Relaxed surfaces of HfCuGe (Pnma)

Miller indices refer to the conventional cell with roughly a = 6.5 Å, b = 3.9 Å, c = 7.4 Å. A slab's termination, or an adsorbate's site, needn't be the most stable one. Unless it was free, the lattice is the bulk crystal's, which may come from another functional.

A (010) slab (8 Cu, 8 Ge and 8 Hf atoms), relaxed in r2SCAN:
24
Lattice="6.4772 0 0 0 7.3737 0 0 0 20.9169" pbc="T T F"
Ge 4.649 4.172 7.349
Ge 1.41 6.889 7.349
Cu 2.124 4.305 7.418
Cu 5.362 6.755 7.418
Hf 3.171 1.618 7.628
Hf 6.41 2.069 7.628
Hf 0.04 5.148 9.296
Hf 3.279 5.913 9.296
Ge 4.973 0.748 9.487
Ge 1.734 2.938 9.487
Cu 1.083 0.559 9.558
Cu 4.321 3.128 9.558
Cu 2.156 4.246 11.359
Ge 4.743 4.435 11.43
Ge 1.504 6.625 11.43
Cu 5.395 6.815 11.359
Hf 3.198 1.461 11.62
Hf 6.437 2.226 11.62
Hf 0.067 5.305 13.289
Hf 3.306 5.755 13.289
Cu 1.115 0.619 13.499
Cu 4.354 3.068 13.499
Ge 5.067 0.485 13.567
Ge 1.829 3.202 13.567

A (010) slab with O added as an adsorbate (8 Cu, 8 Ge, 8 Hf and 1 O atoms), relaxed in r2SCAN with the first 12 atoms held:
25
Lattice="6.4772 0 0 0 7.3737 0 0 0 20.9169" pbc="T T F"
Ge 4.649 4.172 6.099
Ge 1.41 6.889 6.099
Cu 2.124 4.305 6.168
Cu 5.362 6.755 6.168
Hf 3.171 1.618 6.378
Hf 6.41 2.069 6.378
Hf 0.04 5.148 8.046
Hf 3.279 5.913 8.046
Ge 4.973 0.748 8.237
Ge 1.734 2.938 8.237
Cu 1.083 0.559 8.308
Cu 4.321 3.128 8.308
Ge 1.503 6.563 10.133
Cu 5.414 6.805 10.148
Cu 2.203 4.218 10.155
Ge 4.769 4.468 10.208
Hf 3.163 1.417 10.29
Hf 6.409 2.214 10.324
Cu 0.993 0.635 12.205
Cu 4.244 3.191 12.187
Hf 0.161 5.289 12.171
Hf 3.214 5.896 12.176
Ge 4.971 0.62 12.277
Ge 1.8 3.02 12.267
O 1.57 6.199 13.256
